Relaxed structures from a DFT study of gaseous SnH3(SiH3); name: trihydrido(silyl)tin

They can include metastable forms and fragments. An ion may have rearranged or come apart. Learned potentials proposed many of the starting structures.

The neutral form of SnH3(SiH3) (6 H, 1 Si and 1 Sn atoms, singlet), relaxed in ωB97X-D3(BJ):
8
pbc="F F F"
Sn 0.817 0.914 0.116
H 0.218 2.351 -0.573
H 1.157 1.217 1.756
H 2.279 0.524 -0.663
Si -0.863 -0.967 -0.123
H -0.326 -2.212 0.478
H -2.129 -0.613 0.565
H -1.152 -1.215 -1.557

The cation of SnH3(SiH3) (6 H, 1 Si and 1 Sn atoms, charge +1, doublet), relaxed in ωB97X-D3(BJ):
8
pbc="F F F"
Sn 1.109 0.916 -0.029
H 0.338 2.158 -0.862
H 1.299 1.064 1.637
H 2.174 -0.077 -0.873
Si -1.1 -0.908 0.028
H -0.459 -2.016 0.757
H -2.062 -0.07 0.764
H -1.3 -1.068 -1.422

The anion of SnH3(SiH3) (6 H, 1 Si and 1 Sn atoms, charge -1, doublet), relaxed in ωB97X-D3(BJ):
8
pbc="F F F"
Sn 1.214 0.491 -0.249
H 0.717 2.068 -0.824
H 1.658 0.879 1.398
H 2.903 0.516 -0.952
Si -1.249 -0.655 0.181
H -0.932 -2.026 0.719
H -2.544 -0.327 0.929
H -1.769 -0.947 -1.202
